Relaxed structures: WSi2N4 on HgI2

In the stack, the two sheets are strained by up to about 3% to share a cell.

The stack (Hg6I12N60Si30W15), relaxed in r2SCAN+rVV10:
123
Lattice="8.7019 0 0 4.351 12.8098 0 0 0 28.0664" pbc="T T F"
I 2.176 0.001 6.991
I 6.526 0.001 6.99
I 2.176 4.27 6.99
I 6.526 4.27 6.989
I 6.526 8.54 6.991
I 10.878 8.54 6.992
Hg 0 -0.001 8.782
Hg 4.351 0.001 8.782
Hg 4.353 4.268 8.78
Hg 8.701 4.269 8.78
Hg 4.351 8.542 8.782
Hg 8.701 8.543 8.782
I 4.352 2.137 10.62
I 8.702 2.137 10.618
I 4.351 6.403 10.619
I 8.702 6.401 10.618
I 4.35 10.678 10.621
I 8.702 10.676 10.622
N 3.21 1.887 14.121
N 6.112 1.887 14.117
N 9.013 1.887 14.127
N 1.76 4.449 14.11
N 4.661 4.448 14.112
N 7.563 4.449 14.111
N 3.21 7.012 14.119
N 6.112 7.011 14.116
N 9.013 7.013 14.124
N 4.661 9.571 14.12
N 7.561 9.572 14.116
N 10.462 9.572 14.114
N 6.11 12.135 14.112
N 9.011 12.137 14.115
N 11.912 12.136 14.113
Si 1.761 1.024 14.598
Si 4.662 1.025 14.597
Si 7.561 1.024 14.597
Si 3.21 3.586 14.594
Si 6.112 3.586 14.593
Si 9.013 3.587 14.596
Si 4.662 6.148 14.594
Si 7.562 6.148 14.595
Si 10.463 6.148 14.595
Si 3.21 8.71 14.597
Si 6.112 8.709 14.597
Si 9.012 8.711 14.598
Si 4.66 11.272 14.594
Si 7.56 11.272 14.594
Si 10.462 11.272 14.593
N 1.76 1.017 16.335
N 4.661 1.018 16.334
N 7.561 1.018 16.335
N 3.211 3.581 16.332
N 6.112 3.581 16.331
N 9.012 3.582 16.334
N 4.661 6.142 16.332
N 7.561 6.142 16.333
N 10.462 6.141 16.333
N 3.21 8.705 16.335
N 6.112 8.705 16.334
N 9.013 8.706 16.335
N 4.66 11.267 16.332
N 7.561 11.267 16.332
N 10.462 11.267 16.332
W 0.31 0.161 17.582
W 3.21 0.161 17.582
W 6.111 0.161 17.582
W 1.761 2.723 17.581
W 4.661 2.723 17.581
W 7.562 2.723 17.581
W 3.21 5.285 17.581
W 6.111 5.285 17.581
W 9.011 5.285 17.582
W 4.661 7.847 17.582
W 7.562 7.847 17.582
W 10.463 7.847 17.582
W 6.111 10.409 17.581
W 9.012 10.409 17.581
W 11.912 10.409 17.581
N 1.76 1.018 18.83
N 4.661 1.019 18.829
N 7.561 1.019 18.83
N 3.211 3.58 18.829
N 6.112 3.58 18.829
N 9.012 3.58 18.829
N 4.661 6.143 18.829
N 7.562 6.143 18.829
N 10.462 6.143 18.829
N 3.211 8.705 18.829
N 6.111 8.705 18.829
N 9.012 8.705 18.829
N 4.66 11.267 18.829
N 7.561 11.267 18.829
N 10.462 11.267 18.829
Si 1.761 1.024 20.568
Si 4.662 1.024 20.567
Si 7.562 1.024 20.567
Si 3.211 3.586 20.568
Si 6.112 3.586 20.568
Si 9.012 3.586 20.568
Si 4.662 6.148 20.567
Si 7.562 6.148 20.567
Si 10.463 6.148 20.567
Si 3.211 8.71 20.568
Si 6.111 8.71 20.568
Si 9.012 8.71 20.568
Si 4.66 11.272 20.568
Si 7.561 11.272 20.568
Si 10.461 11.272 20.568
N 3.211 1.887 21.049
N 6.112 1.887 21.049
N 9.012 1.887 21.049
N 1.761 4.449 21.049
N 4.661 4.449 21.049
N 7.562 4.449 21.048
N 3.211 7.011 21.048
N 6.112 7.011 21.048
N 9.012 7.011 21.048
N 4.661 9.573 21.048
N 7.561 9.573 21.048
N 10.462 9.573 21.048
N 6.11 12.135 21.049
N 9.011 12.135 21.049
N 11.912 12.135 21.048
